Relaxed structures from a DFT study of Te on Ga's site in free-standing monolayer GaTe

They can include metastable forms and reference structures, such as a clean host or a free molecule. Learned potentials proposed many of the starting structures, and made any amorphous part.

A slab (Ga71Te73, charge +1), relaxed in HSE06:
144
Lattice="24.5458 0 0 -12.2729 21.2573 0 0 0 21" pbc="T T F"
Te 4.097 2.36 7.992
Te 8.18 2.365 7.976
Te 12.272 2.365 7.954
Te 16.364 2.365 7.975
Te 20.449 2.361 7.988
Te -2.045 5.911 7.974
Te 2.045 5.91 7.974
Te 6.14 5.9 7.974
Te 10.229 5.905 7.957
Te 14.317 5.906 7.956
Te 18.405 5.901 7.973
Te 0 9.442 7.973
Te 8.186 9.446 7.956
Te 12.273 9.447 7.958
Te 16.36 9.447 7.956
Te -4.092 9.451 7.952
Te 4.092 9.451 7.952
Te -6.135 12.989 7.955
Te -2.046 12.99 7.958
Te 2.045 12.99 7.958
Te 6.135 12.989 7.955
Te 10.233 12.991 7.979
Te 14.314 12.991 7.979
Te -8.176 16.532 7.982
Te -4.097 16.535 7.98
Te -0.001 16.532 7.959
Te 4.095 16.535 7.978
Te 8.175 16.532 7.98
Te 12.274 16.529 7.995
Te -6.131 20.07 7.979
Te -2.042 20.074 7.954
Te 2.042 20.074 7.953
Te 6.129 20.069 7.975
Te 0 2.334 8.225
Te -10.248 20.087 8.236
Te 10.247 20.087 8.237
Ga 8.204 0.001 9.222
Ga 12.273 0.005 9.207
Ga 16.342 0.001 9.22
Ga 10.236 3.549 9.217
Ga 14.309 3.55 9.216
Ga 6.151 3.55 9.243
Ga 18.394 3.551 9.241
Ga 0 7.091 9.237
Ga 4.105 7.101 9.218
Ga 8.192 7.089 9.216
Ga 12.273 7.086 9.213
Ga 16.353 7.089 9.216
Ga 20.441 7.101 9.217
Ga -2.051 10.631 9.214
Ga 2.051 10.631 9.214
Ga 6.142 10.626 9.207
Ga 10.23 10.619 9.218
Ga 14.316 10.619 9.218
Ga 18.405 10.626 9.208
Ga -4.091 14.164 9.218
Ga 0 14.17 9.213
Ga 4.09 14.163 9.217
Ga 8.174 14.153 9.223
Ga 12.273 14.157 9.247
Ga 16.372 14.152 9.225
Ga -6.131 17.711 9.247
Ga -2.039 17.716 9.217
Ga 2.039 17.716 9.216
Ga 6.13 17.71 9.244
Ga 4.18 0.034 9.285
Ga 20.363 0.035 9.281
Ga 2.119 3.596 9.275
Ga 22.426 3.596 9.273
Ga 10.215 17.619 9.286
Ga 14.331 17.621 9.289
Ga 0 0 9.452
Ga 4.268 0.037 11.721
Ga 8.244 0.002 11.675
Ga 12.273 0.006 11.659
Ga 16.303 0.002 11.673
Ga 20.276 0.038 11.716
Ga 6.158 3.555 11.701
Ga 10.239 3.552 11.669
Ga 14.306 3.552 11.669
Ga 18.387 3.555 11.699
Ga 2.17 3.668 11.71
Ga 22.377 3.667 11.708
Ga 0.001 7.109 11.692
Ga 4.126 7.133 11.672
Ga 8.197 7.09 11.669
Ga 12.273 7.085 11.667
Ga 16.349 7.09 11.668
Ga 20.421 7.133 11.671
Ga -2.053 10.637 11.667
Ga 2.053 10.638 11.667
Ga 6.142 10.625 11.66
Ga 10.23 10.613 11.671
Ga 14.315 10.614 11.671
Ga 18.404 10.624 11.661
Ga 8.156 14.12 11.677
Ga 12.273 14.148 11.705
Ga 16.391 14.119 11.679
Ga -4.086 14.16 11.671
Ga 0 14.17 11.666
Ga 4.085 14.16 11.669
Ga 10.179 17.551 11.722
Ga 14.368 17.553 11.725
Ga -6.116 17.704 11.702
Ga -2.033 17.715 11.67
Ga 2.033 17.715 11.669
Ga 6.115 17.702 11.699
Te -0.002 0.002 12.272
Te 8.204 2.363 12.933
Te 12.273 2.361 12.924
Te 16.342 2.363 12.931
Te 6.149 5.922 12.933
Te 10.233 5.907 12.927
Te 14.313 5.907 12.927
Te 18.397 5.921 12.931
Te 8.182 9.447 12.924
Te 12.273 9.44 12.928
Te 16.364 9.446 12.924
Te -4.102 9.472 12.931
Te 0 9.469 12.926
Te 4.103 9.474 12.931
Te -6.117 12.964 12.934
Te -2.04 12.991 12.926
Te 2.041 12.991 12.926
Te 6.118 12.965 12.933
Te 10.218 12.97 12.935
Te 14.328 12.97 12.935
Te -4.069 16.52 12.93
Te 0 16.527 12.927
Te 4.069 16.52 12.929
Te -2.012 20.073 12.933
Te 2.015 20.072 12.932
Te 4.119 2.378 13.005
Te 20.427 2.378 13.002
Te 0 2.838 13.031
Te -2.084 5.996 12.97
Te 2.086 5.997 12.971
Te -8.119 16.452 12.98
Te 8.118 16.454 12.978
Te 12.273 16.501 13.01
Te -9.802 19.84 13.048
Te 9.805 19.842 13.041
Te -6.026 20.064 12.981
Te 6.028 20.062 12.978

A slab (Ga71Te73, net moment 1 μB), relaxed in HSE06:
144
Lattice="24.5458 0 0 -12.2729 21.2573 0 0 0 21" pbc="T T F"
Te 10.059 19.991 7.742
Te 20.455 2.428 7.936
Te -0.016 2.489 7.941
Te 8.17 16.501 7.948
Te 6.079 20.068 7.916
Te 8.165 2.363 8.01
Te 12.256 2.366 7.981
Te 16.347 2.373 7.952
Te -2.049 5.924 8.001
Te 2.039 5.885 8.038
Te 6.127 5.897 8.006
Te 10.217 5.905 7.99
Te 14.307 5.914 7.971
Te 18.398 5.932 7.955
Te 0.001 9.444 7.994
Te 4.083 9.437 7.986
Te 8.179 9.444 7.99
Te -4.091 9.465 7.966
Te 12.269 9.452 7.985
Te 16.356 9.464 7.978
Te -6.136 13 7.989
Te -2.048 12.996 7.988
Te 2.041 12.986 7.981
Te 6.131 12.976 7.976
Te 10.235 12.994 7.991
Te 14.318 13.003 8.002
Te -8.181 16.541 8.046
Te -4.1 16.544 8.014
Te -0.01 16.535 7.978
Te 4.077 16.526 7.96
Te -10.165 20.043 7.977
Te -2.06 20.079 7.993
Te 2.022 20.081 7.964
Te 4.072 2.359 8.074
Te 12.308 16.555 8.059
Te -6.158 20.081 8.066
Ga 24.41 0.02 8.705
Ga 20.401 0.036 9.088
Ga 12.262 0.006 9.234
Ga 16.339 0.011 9.202
Ga 10.217 3.546 9.247
Ga 14.307 3.552 9.219
Ga 18.386 3.57 9.2
Ga -4.106 7.11 9.228
Ga 8.175 7.083 9.248
Ga 12.265 7.088 9.234
Ga 16.354 7.098 9.221
Ga -6.134 10.632 9.229
Ga -2.046 10.63 9.237
Ga 2.045 10.626 9.242
Ga 6.127 10.617 9.237
Ga 10.225 10.627 9.241
Ga 14.313 10.634 9.241
Ga -4.09 14.173 9.249
Ga 0 14.174 9.234
Ga 4.088 14.167 9.224
Ga 8.172 14.154 9.23
Ga -2.043 17.719 9.249
Ga 2.038 17.718 9.217
Ga 6.132 17.706 9.189
Ga 10.204 17.718 9.205
Ga 4.086 0.018 9.343
Ga 8.188 0.008 9.273
Ga 6.138 3.551 9.289
Ga 22.465 3.585 9.306
Ga -0.004 7.093 9.275
Ga 4.09 7.087 9.266
Ga -8.174 14.162 9.264
Ga 12.272 14.163 9.267
Ga -6.134 17.708 9.3
Ga 2.047 3.551 9.367
Ga -10.21 17.718 9.359
Te 12.363 20.268 11.119
Ga 20.4 0.081 11.536
Ga 6.135 17.706 11.643
Ga 8.226 0.006 11.723
Ga 12.291 0.007 11.687
Ga 16.368 0.017 11.655
Ga 6.124 3.545 11.74
Ga 10.224 3.546 11.7
Ga 14.316 3.549 11.672
Ga 18.405 3.569 11.652
Ga -4.085 7.103 11.678
Ga -0.002 7.084 11.728
Ga 4.076 7.09 11.716
Ga 8.175 7.082 11.701
Ga 12.269 7.085 11.687
Ga 16.36 7.091 11.673
Ga -6.124 10.617 11.681
Ga -2.041 10.628 11.691
Ga 2.047 10.63 11.695
Ga 6.127 10.619 11.689
Ga 10.226 10.624 11.693
Ga 14.315 10.627 11.694
Ga -8.15 14.126 11.714
Ga 8.17 14.142 11.683
Ga -4.079 14.165 11.702
Ga 0.008 14.175 11.686
Ga 4.093 14.172 11.676
Ga 12.275 14.167 11.718
Ga -2.025 17.718 11.701
Ga 2.049 17.721 11.669
Ga 10.157 17.66 11.665
Ga -1.942 3.53 11.764
Ga 1.923 3.499 11.825
Ga -10.117 17.68 11.826
Ga -6.109 17.697 11.753
Ga -8.144 21.247 11.804
Te 10.185 20.112 12.788
Te 12.282 2.367 12.937
Te 16.371 2.37 12.911
Te 20.442 2.367 12.879
Te -2.078 5.934 12.947
Te 10.229 5.909 12.947
Te 14.32 5.906 12.929
Te 18.405 5.915 12.919
Te 12.271 9.444 12.944
Te 16.366 9.447 12.932
Te -4.091 9.453 12.942
Te 8.179 9.45 12.944
Te -2.03 12.99 12.943
Te 2.054 13 12.937
Te 6.127 12.981 12.937
Te 0.023 16.537 12.941
Te 4.097 16.546 12.914
Te 8.133 16.497 12.942
Te 12.249 16.555 12.935
Te 2.074 20.081 12.925
Te 6.181 20.086 12.867
Te 4.082 2.374 12.993
Te 8.193 2.368 12.972
Te 2.053 5.927 12.973
Te 6.135 5.918 12.968
Te 0.001 9.464 12.952
Te 4.092 9.459 12.955
Te -6.109 12.955 12.957
Te 10.22 12.986 12.951
Te 14.322 12.983 12.962
Te -8.095 16.434 13.031
Te -4.049 16.521 12.97
Te -6.064 20.069 12.993
Te -2.002 20.076 12.961
Te -0.039 2.402 13.092
Te -9.928 19.923 13.258

A slab (Ga71Te73, net moment 1 μB), relaxed in HSE06:
144
Lattice="24.5458 0 0 -12.2729 21.2573 0 0 0 21" pbc="T T F"
Te 4.078 2.389 7.994
Te 8.172 2.36 8.025
Te 12.268 2.359 8.02
Te 16.369 2.355 8.028
Te 20.467 2.365 8.001
Te 6.131 5.914 8.031
Te 10.225 5.897 8.02
Te 14.32 5.894 8.021
Te 18.416 5.902 8.028
Te -2.047 5.961 7.991
Te 2.066 6.035 7.968
Te 8.179 9.441 8.016
Te 12.271 9.432 8.019
Te 16.365 9.434 8.018
Te -4.093 9.457 8.014
Te -0.008 9.485 8.03
Te 4.1 9.488 8.011
Te -6.128 12.966 8.017
Te -2.054 13.01 8.018
Te 2.036 13.009 8.019
Te 6.123 12.981 8.015
Te 10.217 12.969 8.026
Te 14.32 12.967 8.026
Te -8.139 16.462 7.969
Te -4.102 16.544 8.03
Te -0.012 16.542 8.015
Te 4.077 16.538 8.03
Te 8.121 16.47 7.966
Te 12.265 16.496 8.015
Te -6.172 20.08 8.022
Te -2.063 20.081 8.022
Te 2.034 20.079 8.022
Te 6.125 20.062 8.002
Te 0.023 2.411 8.23
Te -10.302 20.018 8.21
Te 10.265 20.049 8.259
Ga 4.048 0.029 9.281
Ga 12.257 0 9.274
Ga 20.405 0.013 9.281
Ga 6.125 3.541 9.272
Ga 10.222 3.537 9.274
Ga 14.316 3.534 9.274
Ga 18.422 3.534 9.271
Ga -2.096 3.634 9.277
Ga 2.146 3.729 9.257
Ga -4.091 7.106 9.272
Ga -0.003 7.123 9.27
Ga 4.107 7.145 9.272
Ga 8.185 7.085 9.274
Ga 12.272 7.073 9.273
Ga 16.363 7.077 9.274
Ga 6.144 10.635 9.275
Ga 10.226 10.609 9.274
Ga 14.318 10.608 9.274
Ga 18.407 10.616 9.274
Ga -2.062 10.655 9.274
Ga 2.05 10.653 9.273
Ga 8.163 14.145 9.272
Ga 12.269 14.145 9.273
Ga 16.378 14.139 9.272
Ga -4.103 14.178 9.274
Ga -0.01 14.186 9.273
Ga 4.087 14.173 9.273
Ga 10.15 17.569 9.268
Ga 14.381 17.579 9.27
Ga -6.165 17.713 9.271
Ga -2.054 17.721 9.274
Ga 2.028 17.719 9.274
Ga 6.137 17.704 9.27
Ga -4.12 21.25 9.273
Ga 4.088 21.246 9.272
Ga 0.84 1.296 10.499
Te 12.194 20.062 10.501
Ga 4.048 0.029 11.72
Ga 12.257 0 11.726
Ga 20.405 0.013 11.719
Ga 6.125 3.54 11.728
Ga 10.222 3.537 11.726
Ga 14.316 3.534 11.726
Ga 18.422 3.534 11.728
Ga -2.095 3.634 11.723
Ga 2.146 3.728 11.743
Ga -4.091 7.106 11.727
Ga -0.002 7.123 11.729
Ga 4.107 7.145 11.727
Ga 8.185 7.085 11.725
Ga 12.272 7.073 11.726
Ga 16.363 7.077 11.725
Ga 6.144 10.635 11.725
Ga 10.226 10.609 11.725
Ga 14.318 10.607 11.725
Ga 18.407 10.616 11.725
Ga -2.062 10.655 11.725
Ga 2.05 10.653 11.726
Ga 8.163 14.145 11.728
Ga 12.269 14.144 11.727
Ga 16.378 14.139 11.728
Ga -4.103 14.178 11.726
Ga -0.01 14.186 11.726
Ga 4.087 14.173 11.726
Ga 10.149 17.569 11.733
Ga 14.381 17.579 11.73
Ga -6.165 17.713 11.73
Ga -2.054 17.721 11.726
Ga 2.028 17.719 11.725
Ga 6.137 17.703 11.73
Ga -4.12 21.25 11.728
Ga 4.088 21.246 11.728
Te 10.265 20.049 12.742
Te 0.023 2.41 12.769
Te -10.303 20.017 12.791
Te 4.078 2.39 13.006
Te 8.172 2.36 12.975
Te 12.269 2.359 12.98
Te 16.369 2.355 12.972
Te 20.467 2.366 12.999
Te 6.131 5.914 12.968
Te 10.225 5.897 12.979
Te 14.32 5.894 12.979
Te 18.416 5.902 12.971
Te -2.047 5.961 13.008
Te 2.066 6.035 13.032
Te 8.179 9.441 12.983
Te 12.271 9.432 12.98
Te 16.365 9.434 12.981
Te -4.093 9.457 12.985
Te -0.007 9.485 12.969
Te 4.1 9.488 12.989
Te -6.128 12.965 12.982
Te -2.054 13.01 12.981
Te 2.036 13.009 12.98
Te 6.123 12.981 12.985
Te 10.217 12.968 12.974
Te 14.32 12.966 12.974
Te -8.139 16.462 13.031
Te -4.102 16.543 12.97
Te -0.012 16.542 12.984
Te 4.077 16.538 12.969
Te 8.121 16.469 13.034
Te 12.265 16.496 12.985
Te -6.172 20.08 12.979
Te -2.063 20.081 12.979
Te 2.034 20.079 12.978
Te 6.125 20.062 12.998

A slab (Ga71Te73, net moment 1 μB), relaxed in HSE06:
144
Lattice="24.5458 0 0 -12.2729 21.2573 0 0 0 21" pbc="T T F"
Te 10.062 19.987 7.546
Te 16.332 2.374 7.735
Te 20.437 2.413 7.699
Te -0.013 2.46 7.686
Te 18.389 5.936 7.741
Te 8.174 16.498 7.747
Te 6.063 20.064 7.69
Te 8.156 2.357 7.835
Te 12.243 2.364 7.785
Te -2.053 5.933 7.767
Te 2.048 5.875 7.828
Te 6.127 5.877 7.831
Te 10.212 5.903 7.803
Te 14.298 5.919 7.769
Te 0.002 9.446 7.785
Te 4.088 9.426 7.8
Te 8.182 9.443 7.805
Te -4.098 9.47 7.767
Te 12.268 9.458 7.795
Te 16.351 9.473 7.783
Te -6.143 13.018 7.802
Te -2.056 13 7.798
Te 2.04 12.981 7.782
Te 6.135 12.972 7.782
Te 10.247 13.005 7.805
Te 14.318 13.013 7.817
Te -0.023 16.532 7.791
Te 4.071 16.518 7.752
Te -4.121 16.552 7.849
Te -10.202 20.077 7.844
Te -2.079 20.072 7.806
Te 2.006 20.075 7.756
Te 12.356 16.576 7.906
Te 4.083 2.294 7.961
Te -8.217 16.585 7.961
Te -6.203 20.09 7.976
Ga 24.361 0.003 8.604
Ga 20.388 0.02 8.864
Ga 12.247 0 9.035
Ga 16.326 0.008 8.981
Ga 14.296 3.553 9.013
Ga 18.378 3.568 8.973
Ga 22.479 3.567 9.001
Ga -0.002 7.088 9.042
Ga 12.26 7.093 9.04
Ga 16.346 7.103 9.015
Ga 20.435 7.107 9.008
Ga -6.142 10.647 9.034
Ga -2.049 10.631 9.033
Ga 2.046 10.623 9.042
Ga 6.131 10.616 9.048
Ga -0.002 14.169 9.041
Ga 4.088 14.163 9.023
Ga 8.177 14.153 9.036
Ga 2.033 17.714 9.014
Ga 6.124 17.708 8.971
Ga 10.211 17.706 8.981
Ga 8.186 0.009 9.115
Ga 2.027 3.526 9.114
Ga 6.139 3.538 9.133
Ga 10.209 3.543 9.063
Ga 4.092 7.074 9.075
Ga 8.173 7.081 9.065
Ga 10.228 10.635 9.052
Ga 14.31 10.646 9.052
Ga -4.097 14.178 9.073
Ga 12.282 14.179 9.094
Ga 16.363 14.168 9.101
Ga -2.056 17.718 9.074
Ga -6.131 17.711 9.186
Ga -10.224 17.803 9.295
Ga -8.242 21.231 9.318
Te 12.375 20.893 11.178
Ga 20.367 0.069 11.31
Ga 16.355 0.015 11.434
Ga 18.386 3.57 11.424
Ga 6.133 17.711 11.423
Ga 10.212 17.665 11.434
Ga 12.293 0 11.487
Ga 10.221 3.545 11.516
Ga -2.023 3.551 11.458
Ga 14.309 3.552 11.465
Ga 0 7.087 11.494
Ga 4.096 7.081 11.527
Ga 8.177 7.084 11.518
Ga 12.266 7.092 11.493
Ga 16.351 7.097 11.467
Ga 20.446 7.093 11.458
Ga -6.124 10.619 11.486
Ga -2.041 10.623 11.486
Ga 2.051 10.625 11.495
Ga 6.136 10.624 11.501
Ga 10.229 10.637 11.506
Ga 14.312 10.641 11.505
Ga -8.142 14.134 11.546
Ga -4.078 14.162 11.527
Ga 0.012 14.166 11.492
Ga 4.097 14.169 11.476
Ga 8.185 14.155 11.489
Ga 12.289 14.193 11.545
Ga -2.027 17.711 11.528
Ga 2.052 17.716 11.466
Ga 2.016 3.528 11.573
Ga 6.136 3.527 11.582
Ga -6.107 17.699 11.636
Ga -4.026 21.248 11.559
Ga -10.132 17.851 11.783
Ga -8.224 21.138 11.804
Te 20.434 2.366 12.646
Te 10.135 20.112 12.572
Te 12.288 2.363 12.738
Te 16.369 2.368 12.694
Te -2.067 5.906 12.713
Te 14.32 5.906 12.727
Te 18.4 5.907 12.705
Te -4.084 9.431 12.733
Te 0.001 9.446 12.744
Te 16.366 9.446 12.734
Te 2.061 12.991 12.74
Te 6.135 12.994 12.742
Te 0.036 16.527 12.746
Te 4.108 16.545 12.707
Te 8.161 16.543 12.71
Te 2.08 20.079 12.718
Te 6.159 20.088 12.655
Te 4.075 2.375 12.832
Te 8.209 2.363 12.808
Te -0.05 2.462 12.844
Te 2.035 5.919 12.769
Te 6.14 5.916 12.794
Te 10.234 5.911 12.76
Te 12.272 9.448 12.752
Te 4.091 9.453 12.759
Te 8.184 9.455 12.756
Te -6.1 12.94 12.781
Te -2.021 12.974 12.751
Te 10.224 12.998 12.764
Te 14.323 12.983 12.787
Te -8.12 16.426 12.849
Te -4.032 16.503 12.816
Te 12.239 16.575 12.774
Te -1.971 20.07 12.787
Te -6.003 20.076 12.856
Te -9.761 19.827 13.454

A slab (Ga71Te73, charge -1), relaxed in HSE06:
144
Lattice="24.5458 0 0 -12.2729 21.2573 0 0 0 21" pbc="T T F"
Te 10.024 19.942 7.482
Te 0.019 2.428 7.832
Te -6.119 12.987 7.849
Te 10.227 12.962 7.828
Te 14.337 12.963 7.831
Te 4.069 16.524 7.835
Te 8.142 16.475 7.777
Te 12.34 16.503 7.824
Te -10.163 20.007 7.774
Te 6.096 20.089 7.813
Te 8.143 2.36 7.926
Te 12.258 2.362 7.891
Te 16.377 2.37 7.868
Te 6.113 5.874 7.929
Te 10.211 5.89 7.894
Te 14.317 5.897 7.872
Te 18.425 5.898 7.874
Te -4.074 9.448 7.868
Te 0.008 9.425 7.923
Te 4.077 9.425 7.894
Te 8.168 9.42 7.881
Te 12.272 9.426 7.858
Te 16.376 9.431 7.862
Te -2.041 12.989 7.886
Te 2.038 12.978 7.877
Te 6.123 12.962 7.85
Te -8.176 16.53 7.908
Te -4.101 16.546 7.892
Te -0.013 16.538 7.876
Te -2.077 20.082 7.892
Te 2.023 20.084 7.865
Te 20.538 2.403 7.967
Te -2.026 5.881 7.99
Te -6.196 20.098 7.976
Te 4.022 2.353 8.082
Te 2.029 5.84 8.057
Ga 12.12 21.102 8.551
Ga 10.224 17.682 8.924
Ga 6.129 17.718 9.045
Ga 8.214 21.22 9.03
Ga 16.351 0.004 9.106
Ga 14.322 3.537 9.125
Ga 18.424 3.543 9.142
Ga 12.268 7.071 9.124
Ga 16.376 7.071 9.119
Ga -6.124 10.629 9.107
Ga -2.042 10.625 9.145
Ga 6.125 10.612 9.127
Ga 10.225 10.61 9.104
Ga 14.325 10.613 9.1
Ga 8.179 14.144 9.075
Ga 12.284 14.139 9.072
Ga 16.375 14.147 9.109
Ga -4.093 14.175 9.128
Ga 0.002 14.175 9.128
Ga 4.09 14.167 9.101
Ga -2.055 17.72 9.141
Ga 2.041 17.718 9.108
Ga -0.022 21.253 9.133
Ga 8.161 0.001 9.183
Ga 6.118 3.533 9.234
Ga 10.206 3.531 9.154
Ga -4.092 7.097 9.152
Ga -0.008 7.091 9.245
Ga 4.096 7.084 9.201
Ga 8.163 7.064 9.153
Ga 2.047 10.623 9.154
Ga -10.217 17.721 9.19
Ga -6.142 17.713 9.18
Ga -1.954 3.514 9.325
Ga -8.266 21.226 9.299
Ga 1.972 3.485 9.391
Te 24.014 0.543 10.98
Ga 10.29 17.692 11.376
Ga 8.211 14.189 11.527
Ga 12.295 14.155 11.522
Ga 6.145 17.729 11.497
Ga 8.206 21.227 11.491
Ga 16.37 0.01 11.558
Ga 10.21 3.532 11.607
Ga 14.326 3.538 11.578
Ga 18.439 3.541 11.591
Ga -4.098 7.142 11.597
Ga 4.105 7.138 11.646
Ga 8.169 7.073 11.606
Ga 12.271 7.077 11.576
Ga 16.375 7.073 11.572
Ga -6.132 10.647 11.559
Ga -2.043 10.643 11.6
Ga 2.056 10.648 11.608
Ga 10.229 10.625 11.557
Ga 14.323 10.621 11.552
Ga 6.149 10.656 11.579
Ga -8.159 14.16 11.556
Ga -4.09 14.18 11.581
Ga 0.01 14.185 11.58
Ga 4.105 14.184 11.553
Ga -6.143 17.716 11.632
Ga -2.043 17.72 11.595
Ga 2.059 17.724 11.561
Ga -4.098 21.244 11.631
Ga 0 21.253 11.585
Ga 6.097 3.526 11.682
Ga -0.007 7.11 11.696
Ga -10.184 17.836 11.661
Ga -1.883 3.565 11.811
Ga -8.336 21.156 11.769
Ga 1.893 3.527 11.882
Te 10.349 20.077 12.612
Te 12.26 16.523 12.724
Te 8.239 16.597 12.71
Te 20.478 2.307 12.787
Te 12.281 2.36 12.832
Te 16.374 2.36 12.826
Te 10.234 5.906 12.842
Te 14.321 5.904 12.822
Te 18.412 5.908 12.837
Te 12.276 9.448 12.809
Te 16.369 9.446 12.803
Te -4.114 9.499 12.845
Te 8.191 9.459 12.824
Te -6.132 12.985 12.824
Te -2.037 13.013 12.831
Te 2.067 13.025 12.829
Te 6.17 13.036 12.803
Te 10.24 12.997 12.785
Te 14.324 12.979 12.795
Te -8.179 16.473 12.823
Te -4.075 16.527 12.849
Te 0.022 16.546 12.826
Te 4.125 16.549 12.787
Te 2.063 20.08 12.817
Te 6.15 20.067 12.771
Te 4.069 2.333 12.922
Te 8.189 2.355 12.886
Te 6.142 5.92 12.894
Te -2.117 6.023 12.911
Te 2.094 6.005 12.918
Te 0.006 9.509 12.881
Te 4.123 9.516 12.869
Te -6.117 20.071 12.873
Te -2.023 20.074 12.855
Te -10.131 19.932 13.161
Te -0.026 2.881 13.518

A slab (Ga71Te73, charge -1), relaxed in HSE06:
144
Lattice="24.5458 0 0 -12.2729 21.2573 0 0 0 21" pbc="T T F"
Te 10.008 19.969 7.481
Te 16.338 2.379 7.816
Te 20.463 2.437 7.819
Te -0.029 2.455 7.771
Te 14.296 5.919 7.846
Te 18.393 5.938 7.82
Te -4.088 9.469 7.838
Te 4.07 16.524 7.824
Te 8.173 16.498 7.81
Te -10.164 20.063 7.833
Te 2.011 20.084 7.838
Te 6.065 20.075 7.769
Te 8.139 2.36 7.921
Te 12.238 2.368 7.869
Te -2.048 5.913 7.901
Te 6.112 5.874 7.918
Te 10.203 5.902 7.882
Te 0.003 9.436 7.881
Te 4.078 9.421 7.882
Te 8.172 9.439 7.881
Te 12.263 9.456 7.862
Te 16.353 9.472 7.851
Te -6.133 13.011 7.86
Te -2.049 13 7.875
Te 2.04 12.981 7.864
Te 6.13 12.971 7.855
Te 10.24 13.003 7.862
Te 14.318 13.014 7.869
Te -0.018 16.539 7.865
Te -4.112 16.557 7.915
Te -2.078 20.08 7.885
Te 2.031 5.844 7.971
Te -8.196 16.568 7.989
Te 12.349 16.591 7.967
Te 4.045 2.309 8.082
Te -6.207 20.099 8.056
Ga 12.059 21.206 8.55
Ga 20.423 0.015 8.92
Ga 6.133 17.711 9.038
Ga 10.21 17.764 9.032
Ga 12.249 0.002 9.115
Ga 16.336 0.015 9.064
Ga 10.196 3.542 9.142
Ga 14.299 3.554 9.091
Ga 18.385 3.572 9.063
Ga 8.158 7.076 9.143
Ga 12.255 7.093 9.112
Ga 16.351 7.103 9.087
Ga 20.436 7.111 9.099
Ga -6.133 10.644 9.097
Ga -2.045 10.629 9.116
Ga 2.042 10.622 9.129
Ga 6.12 10.616 9.122
Ga 10.222 10.639 9.115
Ga 14.309 10.651 9.11
Ga -8.176 14.17 9.148
Ga -4.095 14.181 9.136
Ga 0.001 14.175 9.116
Ga 4.089 14.169 9.096
Ga 8.176 14.162 9.099
Ga 12.278 14.189 9.139
Ga -2.053 17.722 9.144
Ga 2.038 17.72 9.089
Ga 8.179 0.009 9.195
Ga 6.117 3.535 9.229
Ga -2.035 3.551 9.186
Ga -0.007 7.086 9.172
Ga 4.08 7.071 9.174
Ga -6.139 17.709 9.242
Ga 1.973 3.489 9.298
Ga -10.209 17.813 9.328
Ga -8.275 21.225 9.393
Te 12.473 20.533 10.982
Ga 20.464 0.067 11.372
Ga 16.39 0.021 11.516
Ga 14.314 3.551 11.543
Ga 18.404 3.574 11.512
Ga -4.092 7.115 11.546
Ga 16.358 7.097 11.54
Ga -6.121 10.628 11.549
Ga 4.103 14.182 11.549
Ga 2.061 17.724 11.541
Ga 6.15 17.719 11.49
Ga 10.211 17.755 11.492
Ga 12.3 0.002 11.567
Ga 10.208 3.542 11.595
Ga -0.005 7.084 11.624
Ga 4.074 7.091 11.623
Ga 8.162 7.08 11.597
Ga 12.262 7.092 11.563
Ga -2.04 10.629 11.57
Ga 2.048 10.632 11.583
Ga 6.13 10.635 11.574
Ga 10.224 10.642 11.568
Ga 14.311 10.648 11.563
Ga -8.139 14.142 11.593
Ga -4.08 14.171 11.59
Ga 0.015 14.178 11.567
Ga 8.191 14.175 11.551
Ga 12.284 14.201 11.588
Ga -2.026 17.718 11.598
Ga -4.041 21.248 11.639
Ga -1.92 3.523 11.657
Ga 6.101 3.522 11.677
Ga -6.121 17.699 11.693
Ga 1.878 3.465 11.768
Ga -10.132 17.85 11.813
Ga -8.273 21.137 11.884
Te 10.284 20.185 12.614
Te 20.436 2.36 12.716
Te 6.214 20.098 12.703
Te 12.285 2.368 12.812
Te 16.372 2.374 12.774
Te -2.1 5.942 12.815
Te 10.23 5.914 12.831
Te 14.318 5.911 12.796
Te 18.4 5.92 12.784
Te -4.096 9.459 12.813
Te 0 9.47 12.838
Te 4.097 9.474 12.844
Te 8.181 9.46 12.821
Te 12.271 9.453 12.812
Te 16.364 9.455 12.792
Te -6.104 12.948 12.837
Te -2.023 12.99 12.819
Te 2.065 13.007 12.814
Te 6.144 13.008 12.807
Te 10.227 13.002 12.819
Te 14.321 12.993 12.832
Te 0.038 16.539 12.817
Te 4.117 16.558 12.777
Te 8.176 16.553 12.765
Te 12.233 16.582 12.789
Te 2.098 20.087 12.791
Te 4.054 2.363 12.92
Te 8.198 2.364 12.886
Te 2.048 5.931 12.867
Te 6.132 5.92 12.878
Te -8.117 16.416 12.909
Te -4.035 16.511 12.874
Te -6.026 20.071 12.916
Te -1.971 20.073 12.86
Te -0.08 2.525 13.163
Te -9.797 19.801 13.519
